Relaxed crystal structures

RaLaAuS3 (Cmcm), relaxed in r2SCAN+rVV10:
{"group": "Cmcm", "cell": {"a": 4.247, "b": 13.944, "c": 10.705}, "sites": [["Ra", "4c", 0, 0.2551, 0.25], ["La", "4a", 0, 0, 0], ["Au", "4c", 0, 0.5373, 0.25], ["S", "4c", 0, 0.9268, 0.25], ["S", "8f", 0, 0.3622, 0.5574]]}

RbYCdS3 (Cmcm), relaxed in r2SCAN+rVV10:
{"group": "Cmcm", "cell": {"a": 4.102, "b": 14.602, "c": 10.692}, "sites": [["Rb", "4c", 0, 0.2603, 0.25], ["Y", "4a", 0, 0, 0], ["Cd", "4c", 0, 0.5441, 0.25], ["S", "4c", 0, 0.9394, 0.25], ["S", "8f", 0, 0.3765, 0.5462]]}

SrLaAuS3 (Cmcm), relaxed in r2SCAN+rVV10:
{"group": "Cmcm", "cell": {"a": 4.107, "b": 13.246, "c": 10.694}, "sites": [["Sr", "4c", 0, 0.248, 0.25], ["La", "4a", 0, 0, 0], ["Au", "4c", 0, 0.5291, 0.25], ["S", "4c", 0, 0.911, 0.25], ["S", "8f", 0, 0.3541, 0.5679]]}

CsLaZnS3 (Cmcm), relaxed in r2SCAN+rVV10:
{"group": "Cmcm", "cell": {"a": 4.177, "b": 15.135, "c": 11.094}, "sites": [["Cs", "4c", 0, 0.2614, 0.25], ["La", "4a", 0, 0, 0], ["Zn", "4c", 0, 0.5416, 0.25], ["S", "4c", 0, 0.9503, 0.25], ["S", "8f", 0, 0.3806, 0.572]]}
